Relaxed structures: P63/mmc PtSn(10-11) on F-43m ZnTe(100)

4 cells of PtSn(10-11) on 6 of ZnTe(100), with [1-210] along [01-1]; the film is strained by +4.2% and −1.2% in the plane and −1.3% along its normal. The learned potential PET-MAD placed the film on the substrate, for up to three pairs of terminations. DFT then relaxed up to 6 Å on each side of the interface, with the rest of the substrate held and the rest of the film rigid, and the same atoms of each slab alone.

The interface (32 Pt, 32 Sn, 36 Te and 36 Zn atoms), relaxed in r2SCAN+rVV10:
136
Lattice="0 8.606 0 -12.909 -4.303 0 0 0 40.96" pbc="T T F"
Zn -8.609 0.006 6.74
Zn -0.003 0.005 6.74
Zn -4.306 4.308 6.74
Te -8.602 -2.429 6.784
Te -12.907 -1.864 6.788
Te -12.905 1.874 6.784
Te -4.299 1.874 6.784
Te -8.604 2.439 6.788
Te -4.301 6.742 6.788
Zn -10.754 -2.151 8.377
Zn -6.452 -2.149 8.379
Zn -10.755 2.154 8.379
Zn -6.45 2.152 8.377
Zn -2.15 2.154 8.379
Zn -2.147 6.455 8.377
Te -10.744 0 9.914
Te -6.468 0.001 9.915
Te -2.138 0 9.914
Te -10.771 4.304 9.915
Te -6.441 4.303 9.914
Te -2.165 4.304 9.915
Zn -8.606 0 11.439
Zn -4.303 0 11.439
Zn 0 0 11.439
Zn -8.606 4.303 11.439
Zn -4.303 4.303 11.439
Zn 0 4.303 11.439
Te -8.606 -2.151 12.96
Te -8.606 2.151 12.96
Te -4.303 2.152 12.96
Te 0 2.151 12.96
Te -4.303 6.455 12.96
Te 0 6.455 12.96
Zn -10.758 -2.152 14.482
Zn -6.455 -2.151 14.482
Zn -10.758 2.151 14.482
Zn -6.455 2.151 14.482
Zn -2.151 2.151 14.482
Zn -2.151 6.455 14.482
Te -10.758 0 16.003
Te -6.455 0 16.003
Te -2.151 0 16.003
Te -10.758 4.303 16.003
Te -6.455 4.303 16.003
Te -2.151 4.303 16.003
Zn -8.606 0 17.524
Zn -4.303 0 17.524
Zn 0 0 17.524
Zn -8.606 4.303 17.524
Zn -4.303 4.303 17.524
Zn 0 4.303 17.524
Te -8.62 -2.163 19.046
Te -0.05 2.148 19.043
Te -8.616 2.162 19.007
Te -4.247 6.471 19.037
Te -4.277 2.153 19.09
Te -0.091 6.451 19.052
Zn -6.392 -1.985 20.482
Zn -10.815 2.074 20.46
Zn -6.503 2.187 20.538
Zn -10.835 -2.215 20.566
Zn -2.107 2.112 20.686
Zn -2.198 6.52 20.707
Te -10.315 -0.007 21.968
Te -6.458 4.424 21.963
Te -6.624 0.044 22.119
Te -11.115 4.188 22.092
Te -2.141 4.306 22.182
Te -2.133 -0.012 22.323
Zn -4.372 1.905 22.547
Zn -8.814 5.049 23.055
Zn -12.639 -0.21 23.332
Pt -4.515 4.078 23.782
Pt -4.589 -0.203 23.867
Pt -11.024 -2.216 23.99
Pt -11.049 1.817 24.009
Pt -2.183 -0.187 25.212
Sn -0.449 1.951 25.203
Sn -0.466 6.288 25.213
Pt -8.578 -2.476 25.3
Sn -6.879 -0.249 25.263
Pt -8.595 1.969 25.315
Sn -6.771 4.059 25.284
Pt -2.208 4.116 25.311
Sn -3.961 6.26 25.425
Sn -3.911 1.957 25.512
Sn -10.392 4.03 25.521
Sn -10.232 -0.219 25.568
Pt -12.845 -0.184 26.843
Pt -12.823 4.128 26.808
Pt -6.333 1.9 26.851
Pt -6.36 6.232 26.878
Sn -2.362 -0.222 27.963
Sn -2.363 4.094 28.015
Sn -8.794 -2.366 28.074
Sn -8.772 1.943 28.057
Pt -10.504 -0.2 28.246
Pt -10.501 4.09 28.249
Pt -4.028 6.238 28.22
Pt -4.028 1.938 28.251
Sn -12.247 -2.347 28.417
Sn -5.761 -0.225 28.447
Sn -12.258 1.966 28.413
Sn -5.772 4.076 28.437
Pt -8.208 -0.22 29.715
Pt -1.753 1.932 29.715
Pt -8.208 4.083 29.715
Pt -1.753 6.235 29.715
Sn -10.616 -0.218 31
Sn -4.161 1.933 31
Sn -10.616 4.085 31
Sn -4.161 6.236 31
Pt -12.349 -2.371 31.15
Pt -5.895 -0.219 31.15
Pt -12.349 1.932 31.15
Pt -5.895 4.084 31.15
Sn -7.647 -2.37 31.361
Sn -1.193 -0.219 31.361
Sn -7.647 1.933 31.361
Sn -1.193 4.084 31.361
Pt -10.114 -2.372 32.72
Pt -3.66 -0.221 32.72
Pt -10.114 1.931 32.72
Pt -3.66 4.082 32.72
Sn -12.529 -2.368 33.918
Sn -6.075 -0.216 33.918
Sn -12.529 1.935 33.918
Sn -6.075 4.087 33.918
Pt -7.644 -2.37 34.015
Pt -1.19 -0.219 34.015
Pt -7.644 1.932 34.015
Pt -1.19 4.084 34.015
Sn -9.368 -0.216 34.224
Sn -2.913 1.935 34.224
Sn -9.368 4.087 34.224
Sn -2.913 6.238 34.224

The strained slab of P63/mmc PtSn(10-11) alone (32 Pt and 32 Sn atoms), relaxed in r2SCAN+rVV10:
64
Lattice="0 8.606 0 -12.909 -4.303 0 0 0 24" pbc="T T F"
Pt -11.091 -2.337 6.985
Pt -4.637 -0.185 6.985
Pt -11.091 1.966 6.985
Pt -4.637 4.118 6.985
Sn -7.018 -0.191 7.893
Sn -0.563 1.96 7.893
Sn -7.018 4.112 7.893
Sn -0.563 6.263 7.893
Pt -8.683 -2.343 8.177
Pt -2.229 -0.192 8.177
Pt -8.683 1.96 8.177
Pt -2.229 4.111 8.177
Sn -10.435 -0.185 8.302
Sn -3.98 1.966 8.302
Sn -10.435 4.118 8.302
Sn -3.98 6.269 8.302
Pt -12.852 -0.178 9.627
Pt -6.397 1.973 9.627
Pt -12.852 4.125 9.627
Pt -6.397 6.276 9.627
Sn -8.812 -2.344 10.859
Sn -2.357 -0.193 10.859
Sn -8.812 1.959 10.859
Sn -2.357 4.11 10.859
Pt -10.515 -0.197 11.032
Pt -4.061 1.954 11.032
Pt -10.515 4.106 11.032
Pt -4.061 6.257 11.032
Sn -12.257 -2.338 11.199
Sn -5.803 -0.186 11.199
Sn -12.257 1.965 11.199
Sn -5.803 4.117 11.199
Pt -8.218 -0.192 12.51
Pt -1.764 1.96 12.51
Pt -8.218 4.111 12.51
Pt -1.764 6.263 12.51
Sn -10.626 -0.19 13.796
Sn -4.172 1.961 13.796
Sn -10.626 4.113 13.796
Sn -4.172 6.264 13.796
Pt -12.36 -2.343 13.946
Pt -5.905 -0.191 13.946
Pt -12.36 1.96 13.946
Pt -5.905 4.112 13.946
Sn -7.658 -2.342 14.157
Sn -1.204 -0.191 14.157
Sn -7.658 1.961 14.157
Sn -1.204 4.112 14.157
Pt -10.125 -2.344 15.515
Pt -3.671 -0.192 15.515
Pt -10.125 1.959 15.515
Pt -3.671 4.111 15.515
Sn -12.54 -2.34 16.714
Sn -6.085 -0.188 16.714
Sn -12.54 1.963 16.714
Sn -6.085 4.115 16.714
Pt -7.655 -2.342 16.811
Pt -1.201 -0.191 16.811
Pt -7.655 1.961 16.811
Pt -1.201 4.112 16.811
Sn -9.379 -0.188 17.02
Sn -2.924 1.963 17.02
Sn -9.379 4.115 17.02
Sn -2.924 6.266 17.02

The interface (32 Pt, 32 Sn, 36 Te and 36 Zn atoms), relaxed in r2SCAN+rVV10:
136
Lattice="0 8.606 0 -12.909 -4.303 0 0 0 43.2" pbc="T T F"
Te -8.602 -2.429 7.539
Te -12.907 -1.864 7.543
Zn -8.609 0.006 7.495
Zn -0.003 0.005 7.495
Te -12.905 1.874 7.539
Te -4.299 1.874 7.539
Te -8.604 2.439 7.543
Zn -4.306 4.308 7.495
Te -4.301 6.742 7.543
Zn -10.754 -2.151 9.132
Zn -6.452 -2.149 9.133
Zn -10.755 2.154 9.133
Zn -6.45 2.152 9.132
Zn -2.15 2.154 9.133
Zn -2.147 6.455 9.132
Te -10.744 0 10.669
Te -6.468 0.001 10.669
Te -2.138 0 10.669
Te -10.771 4.304 10.669
Te -6.441 4.303 10.669
Te -2.165 4.304 10.669
Zn -8.606 0 12.194
Zn -4.303 0 12.194
Zn 0 0 12.194
Zn -8.606 4.303 12.194
Zn -4.303 4.303 12.194
Zn 0 4.303 12.194
Te -8.606 -2.151 13.715
Te -8.606 2.151 13.715
Te -4.303 2.152 13.715
Te 0 2.151 13.715
Te -4.303 6.455 13.715
Te 0 6.455 13.715
Zn -10.758 -2.152 15.237
Zn -6.455 -2.151 15.237
Zn -10.758 2.151 15.237
Zn -6.455 2.151 15.237
Zn -2.151 2.151 15.237
Zn -2.151 6.455 15.237
Te -10.758 0 16.758
Te -6.455 0 16.758
Te -2.151 0 16.758
Te -10.758 4.303 16.758
Te -6.455 4.303 16.758
Te -2.151 4.303 16.758
Zn -8.606 0 18.279
Zn -4.303 0 18.279
Zn 0 0 18.279
Zn -8.606 4.303 18.279
Zn -4.303 4.303 18.279
Zn 0 4.303 18.279
Te -8.594 -2.148 19.813
Te -8.599 2.146 19.819
Te -4.271 2.146 19.798
Te -0.007 2.174 19.782
Te -0.038 6.44 19.771
Te -4.305 6.463 19.81
Zn -10.759 -2.172 21.311
Zn -6.411 2.094 21.308
Zn -10.814 2.16 21.298
Zn -6.456 6.377 21.342
Zn -2.127 2.208 21.365
Zn -2.155 6.483 21.362
Te -10.716 0.005 22.807
Te -1.776 0.045 22.797
Te -11.012 4.312 22.792
Te -6.343 -0.042 22.895
Te -6.374 4.24 22.865
Te -2.567 4.349 22.863
Zn -8.775 3.355 23.603
Zn -0.133 4.433 23.837
Zn -4.054 0.072 24.051
Sn -0.25 6.648 25.525
Sn -0.253 2.212 25.555
Pt -2.069 4.407 25.631
Pt -2.177 0.126 25.713
Sn -7.042 0.167 25.773
Sn -6.913 4.459 25.792
Pt -8.648 -2.013 25.92
Sn -10.219 0.153 25.916
Pt -8.655 2.344 25.87
Sn -3.743 2.334 26.046
Sn -10.27 4.509 25.964
Sn -3.725 6.503 26.046
Pt -12.677 -4.19 27.175
Pt -6.169 -1.983 27.176
Pt -12.652 0.131 27.167
Pt -6.181 2.289 27.188
Sn -2.222 0.13 28.428
Sn -2.176 4.432 28.396
Sn -8.655 -2.009 28.57
Sn -8.659 2.281 28.569
Pt -10.428 0.122 28.742
Pt -3.93 2.289 28.748
Pt -3.926 6.554 28.744
Sn -12.158 -2.032 28.839
Sn -12.157 2.274 28.842
Pt -10.421 4.422 28.758
Sn -5.659 0.131 28.876
Sn -5.665 4.435 28.884
Pt -8.106 0.143 30.186
Pt -1.64 2.288 30.151
Pt -8.102 4.442 30.179
Pt -1.639 6.608 30.152
Sn -10.52 0.139 31.465
Sn -4.065 2.29 31.465
Sn -10.52 4.442 31.465
Sn -4.065 6.593 31.465
Pt -12.251 -2.015 31.637
Pt -5.797 0.137 31.637
Pt -12.251 2.288 31.637
Pt -5.797 4.44 31.637
Sn -7.52 -2.014 31.812
Sn -1.066 0.138 31.812
Sn -7.52 2.289 31.812
Sn -1.066 4.441 31.812
Pt -9.941 -2.014 33.075
Pt -3.487 0.138 33.075
Pt -9.941 2.289 33.075
Pt -3.487 4.441 33.075
Sn -12.371 -2.005 34.387
Sn -5.916 0.147 34.387
Sn -12.371 2.298 34.387
Sn -5.916 4.45 34.387
Pt -7.642 -2.01 34.5
Pt -1.187 0.141 34.5
Pt -7.642 2.293 34.5
Pt -1.187 4.444 34.5
Sn -9.288 0.141 34.817
Sn -2.833 2.292 34.817
Sn -9.288 4.444 34.817
Sn -2.833 6.595 34.817
Pt -11.683 0.146 35.711
Pt -5.229 2.298 35.711
Pt -11.683 4.449 35.711
Pt -5.229 6.601 35.711

The strained slab of P63/mmc PtSn(10-11) alone (32 Pt and 32 Sn atoms), relaxed in r2SCAN+rVV10:
64
Lattice="0 8.606 0 -12.909 -4.303 0 0 0 24" pbc="T T F"
Sn -6.917 0.132 6.979
Sn -0.462 2.283 6.978
Sn -6.917 4.435 6.978
Sn -0.462 6.586 6.978
Pt -8.648 -2.012 7.192
Pt -2.194 0.139 7.192
Pt -8.648 2.291 7.192
Pt -2.194 4.442 7.192
Sn -10.237 0.138 7.264
Sn -3.783 2.29 7.264
Sn -10.237 4.441 7.264
Sn -3.782 6.593 7.264
Pt -12.654 -4.17 8.493
Pt -6.199 -2.018 8.493
Pt -12.654 0.133 8.493
Pt -6.2 2.285 8.493
Sn -8.663 -2.016 9.83
Sn -2.208 0.136 9.83
Sn -8.663 2.287 9.83
Sn -2.208 4.439 9.83
Pt -10.401 0.126 10.035
Pt -3.946 2.277 10.035
Pt -10.401 4.429 10.035
Pt -3.946 6.58 10.035
Sn -12.126 -2.023 10.18
Sn -5.671 0.129 10.18
Sn -12.126 2.28 10.18
Sn -5.671 4.432 10.18
Pt -8.098 0.141 11.488
Pt -1.643 2.293 11.488
Pt -8.098 4.444 11.488
Pt -1.643 6.595 11.488
Sn -10.515 0.138 12.779
Sn -4.061 2.289 12.779
Sn -10.515 4.441 12.779
Sn -4.061 6.592 12.779
Pt -12.246 -2.016 12.951
Pt -5.792 0.136 12.951
Pt -12.246 2.287 12.951
Pt -5.792 4.439 12.951
Sn -7.516 -2.015 13.126
Sn -1.061 0.137 13.126
Sn -7.516 2.288 13.126
Sn -1.061 4.44 13.126
Pt -9.937 -2.015 14.389
Pt -3.482 0.137 14.389
Pt -9.937 2.288 14.389
Pt -3.482 4.44 14.389
Sn -12.366 -2.006 15.701
Sn -5.912 0.145 15.701
Sn -12.366 2.297 15.701
Sn -5.912 4.449 15.701
Pt -7.637 -2.011 15.814
Pt -1.182 0.14 15.814
Pt -7.637 2.292 15.814
Pt -1.182 4.443 15.814
Sn -9.283 0.14 16.131
Sn -2.829 2.291 16.131
Sn -9.283 4.443 16.131
Sn -2.829 6.594 16.131
Pt -11.678 0.145 17.025
Pt -5.224 2.297 17.025
Pt -11.678 4.448 17.025
Pt -5.224 6.6 17.025

The interface (32 Pt, 32 Sn, 36 Te and 36 Zn atoms), relaxed in r2SCAN+rVV10:
136
Lattice="0 8.606 0 -12.909 -4.303 0 0 0 43.2" pbc="T T F"
Te -8.601 -2.168 6.553
Te -12.903 2.135 6.553
Te -4.298 2.135 6.553
Zn -10.175 -2.145 8.479
Zn -7.03 -2.142 8.485
Zn -11.333 2.161 8.485
Zn -5.872 2.158 8.479
Zn -2.727 2.161 8.485
Zn -1.569 6.461 8.479
Te -10.756 0.004 9.873
Te -6.455 0.009 9.875
Te -2.15 0.004 9.873
Te -10.758 4.312 9.875
Te -6.453 4.307 9.873
Te -2.152 4.312 9.875
Zn -8.606 0.021 11.414
Zn -4.302 -0.022 11.411
Zn 0 0.021 11.414
Zn -8.605 4.281 11.411
Zn -4.303 4.324 11.414
Zn 0.001 4.281 11.411
Te -8.606 -2.151 12.925
Te -8.606 2.151 12.925
Te -4.303 2.152 12.925
Te 0 2.151 12.925
Te -4.303 6.455 12.925
Te 0 6.455 12.925
Zn -10.758 -2.152 14.447
Zn -6.455 -2.151 14.447
Zn -10.758 2.151 14.447
Zn -6.455 2.151 14.447
Zn -2.151 2.151 14.447
Zn -2.151 6.455 14.447
Te -10.758 0 15.968
Te -6.455 0 15.968
Te -2.151 0 15.968
Te -10.758 4.303 15.968
Te -6.455 4.303 15.968
Te -2.151 4.303 15.968
Zn -8.606 0 17.489
Zn -4.303 0 17.489
Zn 0 0 17.489
Zn -8.606 4.303 17.489
Zn -4.303 4.303 17.489
Zn 0 4.303 17.489
Te -8.606 -2.151 19.011
Te -8.606 2.151 19.011
Te -4.303 2.152 19.011
Te 0 2.151 19.011
Te -4.303 6.455 19.011
Te 0 6.455 19.011
Zn -10.754 -2.154 20.454
Zn -10.757 2.15 20.455
Zn -6.455 2.151 20.541
Zn -6.446 6.446 20.549
Zn -2.163 2.152 20.618
Zn -2.165 6.449 20.583
Te -10.726 -0.001 21.976
Te -10.727 4.3 21.978
Te -6.271 0.002 22.066
Te -6.269 4.292 22.075
Te -2.345 -0.027 22.161
Te -2.35 4.326 22.163
Zn -8.493 0.298 23.244
Zn -0.058 0.277 23.207
Zn -8.494 3.992 23.244
Zn -0.059 4.025 23.199
Zn -4.422 0.893 24.124
Zn -4.428 3.36 24.159
Te -12.885 -2.148 24.931
Te -8.658 2.144 24.994
Te -5.417 6.454 25.023
Pt -4.301 -0.182 26.378
Pt -4.297 4.487 26.382
Pt -10.789 -2.145 26.507
Pt -10.869 2.154 26.451
Sn -0.302 6.448 27.506
Sn -6.651 -0.053 27.594
Sn -6.644 4.356 27.598
Pt -8.3 2.159 27.698
Sn -3.705 2.151 27.664
Pt -8.431 -2.15 27.765
Pt -1.967 0.037 27.819
Sn -0.27 2.15 27.85
Pt -1.965 4.266 27.809
Sn -10.156 0.032 27.911
Sn -10.149 4.277 27.906
Sn -3.536 6.457 28.029
Pt -6.02 2.148 29.155
Pt -12.557 0.041 29.272
Pt -12.552 4.248 29.26
Pt -6.076 6.456 29.255
Sn -8.486 2.143 30.4
Sn -8.509 -2.157 30.46
Sn -2.067 -0.011 30.515
Sn -2.074 4.29 30.507
Pt -3.749 2.139 30.619
Pt -10.207 0.002 30.654
Pt -10.202 4.297 30.653
Pt -3.785 6.444 30.717
Sn -5.499 0.021 30.843
Sn -5.499 4.269 30.838
Sn -11.934 -2.16 30.874
Sn -11.947 2.151 30.855
Pt -7.926 -0.017 32.136
Pt -1.472 2.135 32.136
Pt -7.926 4.286 32.136
Pt -1.472 6.438 32.136
Sn -10.334 -0.015 33.422
Sn -3.879 2.136 33.422
Sn -10.334 4.288 33.422
Sn -3.879 6.439 33.422
Pt -12.068 -2.168 33.572
Pt -5.613 -0.016 33.572
Pt -12.068 2.135 33.572
Pt -5.613 4.287 33.572
Sn -7.366 -2.167 33.783
Sn -0.911 -0.016 33.783
Sn -7.366 2.136 33.783
Sn -0.911 4.287 33.783
Pt -9.833 -2.169 35.141
Pt -3.378 -0.018 35.141
Pt -9.833 2.134 35.141
Pt -3.378 4.285 35.141
Sn -12.247 -2.165 36.34
Sn -5.793 -0.013 36.34
Sn -12.247 2.138 36.34
Sn -5.793 4.29 36.34
Pt -7.363 -2.167 36.437
Pt -0.908 -0.016 36.437
Pt -7.363 2.136 36.437
Pt -0.908 4.287 36.437
Sn -9.086 -0.013 36.646
Sn -2.632 2.138 36.646
Sn -9.086 4.29 36.646
Sn -2.632 6.441 36.646
